Relaxed point defects in TaTi4N5 (I4/m)

Each is one defect in a periodic cell, named by the atoms that it adds and removes. Nearby atoms may have rearranged, and its site needn't be the most stable one. Unless it was free, the lattice is the bulk crystal's, which may come from another functional.

One interstitial H atom (HN20Ta4Ti16), relaxed in r2SCAN with the lattice free:
41
Lattice="0 13.5415 0 0 -20.3123 4.28 6.7708 20.3123 0" pbc="T T T"
N 0.701 4.739 0.004
N 3.387 10.176 0.01
Ti 2.742 12.248 0.017
Ti 4.036 14.842 0.017
N 3.391 16.914 0.01
Ti 2.735 18.988 0.022
Ti 4.043 21.644 0.022
N 6.077 22.351 0.004
H 3.389 13.545 1.068
N 1.354 -4.079 2.133
Ti 0.648 -2.071 2.138
N 0.02 0.006 2.127
Ti 2.092 0.651 2.12
N 1.36 2.684 2.138
Ta 3.39 3.411 2.148
Ti 0.658 4.71 2.139
Ti 4.717 6.12 2.114
Ti 2.061 7.428 2.114
Ti 6.121 8.839 2.139
Ta 3.388 10.137 2.148
N 5.418 10.864 2.138
Ti 4.686 12.898 2.12
N 6.758 13.543 2.127
Ti 6.13 15.62 2.138
N 5.424 17.628 2.133
N 2.642 -1.432 2.211
N 2.688 5.438 2.158
N 4.09 8.11 2.158
N 4.136 14.98 2.211
N 1.954 -6.02 4.206
N 4.824 6.027 4.206
Ta 0.026 -13.539 4.269
N 2.053 -12.837 4.259
Ti 1.324 -10.807 4.278
N 0.708 -8.796 4.279
Ti 1.314 -4.027 4.278
Ti 5.454 -2.728 4.278
N 4.725 -0.698 4.259
Ta 6.752 0.004 4.269
Ti 5.464 4.034 4.278
N 6.07 8.803 4.279
